Relaxed point defects in Al2SbAs (C2)

Each is one defect in a periodic cell, named by the atoms that it adds and removes. Nearby atoms may have rearranged, and its site needn't be the most stable one. Unless it was free, the lattice is the bulk crystal's, which may come from another functional.

One interstitial H atom (Al24As12HSb12, charge +1), loosely relaxed in r2SCAN+rVV10:
49
Lattice="-6.6102 8.8636 -0.0013 -6.6102 -8.8636 -0.0013 -5.2696 0 10.5522" pbc="T T T"
Sb -8.571 -1.281 0.674
Sb -1.967 1.664 0.671
Sb -8.556 4.617 0.743
Al -4.115 0.281 1.335
Al -10.735 3.24 1.342
Al -10.701 -2.675 1.374
As -6.01 -4.223 2.025
As -12.601 -1.27 2.008
As -5.998 1.698 2.006
Al -7.819 -5.723 2.727
Al -7.816 0.212 2.718
Al -7.805 6.127 2.774
Sb -3.352 -1.281 3.317
Sb -9.948 1.686 3.32
Sb -9.935 -4.239 3.386
Al -12.021 0.146 3.948
Al -5.418 -2.816 3.977
Al -5.431 3.099 3.973
As -7.238 -1.257 4.624
As -13.861 1.655 4.608
As -7.239 4.643 4.656
Al -9.286 -8.481 5.249
Al -9.298 -2.431 5.243
Al -9.273 3.359 5.251
As -4.725 1.648 5.845
As -11.338 -1.236 5.884
As -11.301 4.64 5.879
Al -13.14 -2.811 6.55
Al -6.553 0.143 6.529
Al -13.074 3.032 6.488
Sb -8.688 -4.39 6.952
Sb -15.215 -1.282 7.182
Sb -8.601 1.691 7.189
Al -10.833 -5.79 7.769
Al -10.741 0.236 7.771
Al -10.711 6.079 7.799
As -12.556 -4.219 8.504
As -5.91 -1.261 8.479
As -12.569 1.701 8.509
H -8.179 -3.986 8.585
Al -14.447 0.264 9.17
Al -7.832 3.23 9.184
Al -7.76 -2.495 9.412
Sb -10.022 -1.268 9.824
Sb -16.57 1.685 9.833
Sb -9.955 4.631 9.875
Al -11.922 -2.967 10.546
Al -5.281 0.02 10.538
Al -11.896 2.973 10.53

One interstitial H atom (Al24As12HSb12, charge -1), loosely relaxed in r2SCAN+rVV10:
49
Lattice="-6.6102 8.8636 -0.0013 -6.6102 -8.8636 -0.0013 -5.2696 0 10.5522" pbc="T T T"
Al -0.081 0.027 0.032
Al -6.607 2.93 0.012
Sb -8.57 -1.333 0.693
Sb -8.538 4.603 0.681
Sb -1.91 1.737 0.882
Al -10.662 3.171 1.297
Al -10.749 -2.695 1.358
Al -4.036 0.236 1.417
As -5.91 -4.247 1.846
As -12.646 -1.293 2.037
As -5.983 1.635 2.031
Al -7.816 0.162 2.747
Al -7.894 6.113 2.765
Al -7.669 -5.466 3.026
Sb -10.001 -4.225 3.345
Sb -9.948 1.654 3.346
Sb -3.506 -1.425 3.408
Al -12.03 0.11 3.991
Al -5.423 3.058 3.983
Al -5.757 -3.149 4.06
H -7.085 -4.289 4.32
As -7.245 4.609 4.629
As -7.281 -1.278 4.672
As -13.851 1.615 4.69
Al -9.29 -8.549 5.221
Al -9.304 -2.567 5.284
Al -9.249 3.32 5.296
As -11.323 -1.284 5.915
As -4.681 1.648 5.885
As -11.26 4.567 5.962
Al -13.14 -2.859 6.539
Al -6.509 0.108 6.566
Al -13.12 3.045 6.574
Sb -8.582 -4.259 7.198
Sb -15.197 -1.319 7.194
Sb -8.559 1.665 7.237
Al -10.706 -5.749 7.79
Al -10.711 0.193 7.801
Al -10.709 6.071 7.824
As -12.542 -4.27 8.488
As -5.924 -1.291 8.536
As -12.543 1.65 8.551
Al -7.825 -2.707 9.187
Al -14.426 0.218 9.189
Al -7.788 3.168 9.284
Sb -16.572 1.605 9.831
Sb -9.932 -1.257 9.857
Sb -9.941 4.592 9.868
Al -11.877 -2.942 10.464

One interstitial H atom (Al24As12HSb12, atomic moments summing to 0.4 μB), loosely relaxed in r2SCAN+rVV10:
49
Lattice="-6.6102 8.8636 -0.0013 -6.6102 -8.8636 -0.0013 -5.2696 0 10.5522" pbc="T T T"
Al -6.605 -8.831 0
Al -6.63 -2.96 0.002
Sb -8.575 -1.289 0.668
Sb -1.962 1.666 0.685
Sb -8.537 4.629 0.78
Al -10.73 -2.688 1.295
Al -4.122 0.303 1.374
Al -10.714 3.256 1.363
As -6.012 -4.228 2.035
As -12.602 -1.284 2.008
As -6.019 1.705 2.031
Al -7.833 -5.72 2.749
Al -7.822 0.191 2.728
Al -7.795 6.111 2.804
Sb -9.986 -4.236 3.284
Sb -3.343 -1.281 3.338
Sb -9.949 1.672 3.333
Al -5.423 -2.817 3.98
Al -12.011 0.111 3.952
Al -5.433 3.097 3.991
As -7.265 -1.289 4.63
As -13.839 1.632 4.604
As -7.233 4.643 4.7
Al -9.321 -2.523 5.192
Al -9.281 -8.468 5.265
Al -9.273 3.353 5.266
As -11.314 -1.256 5.894
As -4.747 1.621 5.856
As -11.311 4.631 5.873
Al -6.565 0.105 6.533
Al -13.094 3.028 6.498
Al -13.127 -2.805 6.582
Sb -8.744 -4.534 6.763
Sb -15.213 -1.275 7.201
Sb -8.597 1.674 7.195
Al -10.808 -5.797 7.759
Al -10.727 0.205 7.797
Al -10.73 6.088 7.781
H -8.193 -3.604 8.404
As -12.535 -4.226 8.519
As -5.883 -1.229 8.512
As -12.55 1.693 8.511
Al -14.444 0.284 9.182
Al -7.82 3.225 9.184
Al -7.73 -2.477 9.465
Sb -9.973 4.609 9.819
Sb -9.998 -1.243 9.883
Sb -16.559 1.712 9.857
Al -11.91 2.969 10.541
